Relaxed structures: Fm-3m SrF2(111) on R-3m RbDyS2(0001)

2 cells of SrF2(111) on 2 of RbDyS2(0001), with [10-1] along [11-20]; the film is strained by −1.0% and −1.0% in the plane and +1.0% along its normal. The learned potential PET-MAD placed the film on the substrate, for up to three pairs of terminations. DFT then relaxed up to 6 Å on each side of the interface, with the rest of the substrate held and the rest of the film rigid, and the same atoms of each slab alone.

The interface (6 Dy, 24 F, 6 Rb, 12 S and 12 Sr atoms), relaxed in r2SCAN+rVV10:
60
Lattice="-2.0206 3.4999 0 -6.0619 -3.4999 0 0 0 56" pbc="T T F"
Rb -4.067 -0.015 6.654
S -6.06 -1.163 8.728
S -2.032 -1.171 8.703
Dy -4.064 -2.344 10.206
Dy -2.01 1.172 10.164
S -4.03 0.01 11.673
S -0.017 -0.007 11.672
Rb -6.062 -1.167 13.982
Rb -2.021 -1.167 13.982
S -4.041 -2.333 16.316
S -2.021 1.167 16.316
Dy -4.041 0 17.787
Dy 0 0 17.787
S -6.062 -1.167 19.258
S -2.021 -1.167 19.258
Rb -4.041 -2.333 21.591
Rb -2.021 1.167 21.591
S -8.076 0.003 23.915
S -4.043 -0.001 23.929
Dy -6.082 -1.179 25.399
Dy -4.017 2.347 25.387
S -6.07 1.161 26.854
S -2.007 1.174 26.876
Rb -4.046 -0.004 28.824
F -3.988 2.357 30.821
F -5.881 -1.07 30.95
Sr -1.874 1.244 31.595
Sr -5.956 1.22 31.77
F -7.993 0.044 32.522
F -3.882 0.084 32.552
F -1.885 1.237 34.145
F -5.942 1.228 34.2
Sr -7.967 0.059 35.022
Sr -3.902 0.072 35.033
F -5.934 -1.101 35.876
F -3.914 2.399 35.876
F -7.957 0.067 37.537
F -3.916 0.066 37.537
Sr -5.936 -1.101 38.391
Sr -3.915 2.399 38.391
F -5.934 1.232 39.243
F -1.893 1.232 39.243
F -5.936 -1.1 40.904
F -3.916 2.4 40.904
Sr -5.936 1.233 41.758
Sr -1.894 1.233 41.758
F -7.955 0.065 42.611
F -3.914 0.065 42.611
F -5.936 1.233 44.272
F -1.895 1.233 44.272
Sr -7.955 0.067 45.128
Sr -3.914 0.067 45.128
F -5.935 -1.102 45.986
F -3.914 2.398 45.986
F -7.957 0.062 47.616
F -3.916 0.062 47.616
Sr -5.935 -1.104 48.477
Sr -3.914 2.396 48.477
F -5.936 1.227 49.317
F -1.894 1.227 49.317

The strained slab of Fm-3m SrF2(111) alone (24 F and 12 Sr atoms), relaxed in r2SCAN+rVV10:
36
Lattice="-2.0206 3.4999 0 -6.0619 -3.4999 0 0 0 32" pbc="T T F"
F -5.925 -1.102 6.754
F -3.904 2.398 6.754
Sr -5.926 1.232 7.597
Sr -1.885 1.232 7.597
F -7.947 0.066 8.46
F -3.905 0.066 8.46
F -5.926 1.233 10.088
F -1.885 1.233 10.088
Sr -7.949 0.067 10.948
Sr -3.907 0.067 10.948
F -5.927 -1.099 11.805
F -3.907 2.401 11.805
F -7.95 0.069 13.466
F -3.909 0.069 13.466
Sr -5.929 -1.098 14.319
Sr -3.908 2.402 14.319
F -5.927 1.234 15.172
F -1.886 1.234 15.172
F -5.93 -1.098 16.833
F -3.909 2.402 16.833
Sr -5.929 1.235 17.687
Sr -1.887 1.235 17.687
F -7.948 0.068 18.54
F -3.907 0.068 18.54
F -5.93 1.236 20.201
F -1.888 1.235 20.201
Sr -7.948 0.07 21.057
Sr -3.907 0.07 21.057
F -5.928 -1.1 21.915
F -3.908 2.4 21.915
F -7.95 0.064 23.545
F -3.909 0.064 23.545
Sr -5.928 -1.102 24.405
Sr -3.908 2.398 24.405
F -5.929 1.23 25.246
F -1.888 1.23 25.246
